Relaxed crystal structures

La2Pd9Ga8 (R-3m), relaxed in r2SCAN:
{"group": "R-3m", "cell": {"a": 9.54, "c": 12.324}, "sites": [["La", "6c", 0, 0, 0.3558], ["Ga", "6c", 0, 0, 0.1036], ["Pd", "9d", 0.5, 0, 0.5], ["Ga", "18f", 0.306, 0, 0], ["Pd", "18h", 0.4998, 0.5002, 0.1498]]}

La2Pd2Cu15 (R-3m), relaxed in r2SCAN:
{"group": "R-3m", "cell": {"a": 8.697, "c": 12.462}, "sites": [["La", "6c", 0, 0, 0.3377], ["Pd", "6c", 0, 0, 0.105], ["Cu", "9d", 0.5, 0, 0.5], ["Cu", "18f", 0.2898, 0, 0], ["Cu", "18h", 0.4996, 0.5004, 0.1559]]}

La2Pd2Cu15 (C2/m), relaxed in r2SCAN:
{"group": "C2/m", "cell": {"a": 9.991, "b": 8.612, "c": 6.497, "beta": 98.74}, "sites": [["La", "4i", 0.6615, 0, 0.3316], ["Cu", "4i", 0.9079, 0, 0.0984], ["Cu", "2c", 0, 0, 0.5], ["Pd", "4e", 0.25, 0.25, 0], ["Cu", "4g", 0, 0.2826, 0], ["Cu", "8j", 0.1426, 0.142, 0.2959], ["Cu", "8j", 0.0893, 0.2476, 0.6536], ["Cu", "4i", 0.3462, 0, 0.1717]]}

LaPd3Al2 (P6mm), relaxed in r2SCAN:
{"group": "P6mm", "cell": {"a": 5.624, "c": 4.031}, "sites": [["La", "1a", 0, 0, 0], ["Pd", "3c", 0.5, 0, 0.3607], ["Al", "2b", "1/3", "2/3", 0.85]]}
